Relaxed surfaces of Fe5Co4 (I4/mmm)

Miller indices refer to the conventional cell with roughly a = 8.5 Å, c = 2.8 Å. A slab's termination, or an adsorbate's site, needn't be the most stable one. Unless it was free, the lattice is the bulk crystal's, which may come from another functional.

A (110) slab (8 Co and 10 Fe atoms, net moment 43.3 μB), relaxed in r2SCAN with the first 6 atoms held:
18
Lattice="2.8249 0 0 1.4125 6.0268 0 0 0 24.2033" pbc="T T F"
Co 1.412 0 11.087
Fe 2.825 1.99 11.106
Fe 1.412 4.036 11.106
Fe 0 0 13.097
Co 1.412 2.01 13.097
Co 2.825 4.017 13.097
Fe 1.412 0 7.087
Co 2.825 2.025 7.124
Co 1.412 4.002 7.124
Fe 1.412 1.985 9.045
Fe 2.825 4.042 9.045
Co 0 0 9.077
Co 1.412 0 15.098
Fe 2.825 1.994 15.11
Fe 1.412 4.033 15.11
Co 0 0 17.001
Fe 1.412 1.966 17.166
Fe 2.825 4.061 17.166

A (110) slab (8 Co and 10 Fe atoms, net moment 43.3 μB), relaxed in r2SCAN:
18
Lattice="2.8249 0 0 1.4125 6.0268 0 0 0 24.1858" pbc="T T F"
Fe 2.825 1.971 7.086
Fe 1.412 4.055 7.086
Co 1.412 0 7.155
Fe 0 0 9.079
Co 1.412 2.014 9.07
Co 2.825 4.012 9.07
Co 1.412 0 11.095
Fe 2.825 1.99 11.07
Fe 1.412 4.036 11.07
Co 0 0 13.09
Fe 1.412 1.99 13.116
Fe 2.825 4.036 13.116
Fe 1.412 0 15.107
Co 2.825 2.014 15.116
Co 1.412 4.012 15.116
Co 0 0 17.031
Fe 1.412 1.971 17.1
Fe 2.825 4.055 17.1

A (301) slab (24 Co and 30 Fe atoms, net moment 129.3 μB), relaxed in r2SCAN:
54
Lattice="7.3673 0 0 2.4371 6.9525 0 0 0 24.1931" pbc="T T F"
Fe 4.861 3.447 7.034
Fe 1.619 1.148 7.084
Fe 7.381 3.438 7.075
Fe 5.687 5.828 7.075
Fe 8.193 5.809 7.086
Co 4.092 1.152 7.185
Co 6.522 1.167 7.164
Co 2.441 3.48 7.185
Co 3.258 5.769 7.164
Fe 0.003 0.002 9.085
Co 2.458 0 9.082
Co 0.814 2.32 9.082
Fe 3.25 2.305 9.08
Fe 5.738 2.303 9.078
Fe 6.554 4.648 9.078
Co 8.985 4.641 9.089
Fe 4.072 4.653 9.078
Co 7.352 6.944 9.089
Fe 4.117 1.139 11.102
Fe 1.629 1.155 11.073
Co 6.556 1.166 11.094
Fe 2.437 3.509 11.102
Fe 4.924 3.492 11.117
Co 7.366 3.485 11.084
Co 3.269 5.801 11.094
Co 5.725 5.798 11.084
Fe 8.18 5.801 11.105
Fe 0.006 0.004 13.076
Co 4.932 0.011 13.109
Fe 3.301 2.341 13.12
Co 5.742 2.33 13.099
Fe 8.18 2.357 13.091
Co 4.098 4.648 13.099
Fe 6.554 4.648 13.088
Co 1.642 4.651 13.109
Fe 4.931 6.94 13.091
Fe 1.68 1.191 15.113
Co 4.117 1.176 15.112
Fe 6.56 1.193 15.116
Co 2.472 3.496 15.112
Fe 4.927 3.494 15.108
Co 7.382 3.505 15.105
Fe 3.296 5.796 15.116
Co 5.75 5.807 15.105
Fe 8.18 5.801 15.116
Co 2.489 0.016 17.008
Co 0.838 2.344 17.008
Co 5.775 2.329 17.029
Co 4.109 4.68 17.029
Fe 4.916 0.058 17.118
Fe 3.311 2.348 17.11
Fe 1.681 4.62 17.118
Fe 6.542 4.639 17.107
Fe 0.069 0.049 17.159

A (310) slab (16 Co and 20 Fe atoms, net moment 88.1 μB), relaxed in r2SCAN with the first 12 atoms held:
36
Lattice="2.8249 0 0 1.4125 13.4763 0 0 0 24.056" pbc="T T F"
Co 2.825 3.593 10.689
Fe 1.412 8.061 10.68
Co 2.825 12.578 10.688
Co 1.412 1.797 11.587
Co 2.825 6.289 11.588
Fe 1.412 10.806 11.595
Fe 0 0 12.486
Fe 1.412 4.5 12.461
Fe 2.825 8.976 12.511
Fe 2.825 2.67 13.376
Co 1.412 7.187 13.383
Co 2.825 11.679 13.384
Fe 2.825 1.945 7.124
Fe 1.412 6.299 7.181
Fe 2.825 10.78 7.2
Fe 1.412 0.021 7.916
Co 2.825 4.533 8.012
Co 1.412 8.999 8.011
Fe 1.412 2.741 8.888
Co 2.825 7.208 8.873
Co 1.412 11.718 8.868
Fe 2.825 0.886 9.798
Fe 1.412 5.388 9.787
Fe 2.825 9.893 9.755
Co 1.412 0.901 14.288
Fe 2.825 5.434 14.309
Co 1.412 9.898 14.295
Fe 1.412 3.569 15.2
Fe 2.825 8.077 15.198
Fe 1.412 12.574 15.169
Co 2.825 1.807 16.07
Co 1.412 6.257 16.093
Fe 2.825 10.72 16.14
Co 2.825 4.413 16.846
Fe 1.412 0.031 16.89
Co 1.412 8.915 16.877

A (100) slab (12 Co and 15 Fe atoms, net moment 66.3 μB), relaxed in r2SCAN with the first 9 atoms held:
27
Lattice="2.8249 0 0 0 8.5232 0 0 0 25.5038" pbc="T T F"
Fe 1.412 1.447 11.332
Fe 1.412 4.262 11.332
Fe 1.412 7.076 11.332
Fe 0 0 12.778
Co 0 2.841 12.753
Co 0 5.683 12.753
Fe 1.412 4.262 14.146
Co 1.412 1.421 14.172
Co 1.412 7.102 14.172
Fe 0 2.888 7.091
Fe 0 5.635 7.091
Fe 0 0 7.184
Co 1.412 1.443 8.457
Fe 1.412 4.262 8.505
Co 1.412 7.08 8.457
Fe 0 0 9.896
Co 0 2.847 9.937
Co 0 5.677 9.937
Fe 0 0 15.589
Fe 0 2.808 15.569
Fe 0 5.715 15.569
Fe 1.412 4.262 17.037
Co 1.412 1.428 17.062
Co 1.412 7.095 17.062
Fe 0 0 18.364
Co 0 2.93 18.364
Co 0 5.593 18.364

A (210) slab (24 Co and 30 Fe atoms, net moment 131.6 μB), relaxed in r2SCAN:
54
Lattice="2.8249 0 0 0 19.0584 0 0 0 24.9633" pbc="T T F"
Fe 0 13.959 7.144
Fe 0 1.314 7.185
Co 0 7.662 7.197
Fe 1.412 5.758 7.761
Co 1.412 12.15 7.81
Co 1.412 18.526 7.793
Fe 0 10.193 8.195
Fe 0 16.563 8.249
Co 0 3.827 8.379
Co 1.412 1.953 8.998
Fe 1.412 8.262 8.97
Fe 1.412 14.621 9.001
Fe 0 0.005 9.632
Co 0 6.368 9.646
Co 0 12.708 9.64
Fe 1.412 4.462 10.219
Fe 1.412 10.809 10.229
Co 1.412 17.137 10.209
Fe 0 2.522 10.913
Fe 0 8.89 10.929
Co 0 15.245 10.891
Co 1.412 0.639 11.532
Co 1.412 6.994 11.533
Fe 1.412 13.343 11.533
Co 0 11.425 12.148
Fe 0 17.786 12.112
Fe 0 5.107 12.18
Co 1.412 9.539 12.816
Fe 1.412 15.857 12.784
Fe 1.412 3.179 12.851
Co 0 1.267 13.432
Fe 0 7.622 13.43
Co 0 13.97 13.43
Fe 1.412 12.074 14.034
Co 1.412 5.719 14.072
Fe 1.412 18.443 14.05
Fe 0 10.155 14.735
Fe 0 16.502 14.744
Co 0 3.827 14.754
Fe 1.412 1.901 15.331
Co 1.412 8.256 15.323
Co 1.412 14.596 15.318
Fe 0 6.343 15.963
Fe 0 12.703 15.993
Co 0 19.011 15.965
Co 1.412 17.137 16.585
Fe 1.412 4.401 16.714
Fe 1.412 10.772 16.768
Co 0 2.439 17.17
Co 0 8.814 17.153
Fe 0 15.206 17.202
Fe 1.412 0.592 17.778
Fe 1.412 7.005 17.819
Co 1.412 13.302 17.767
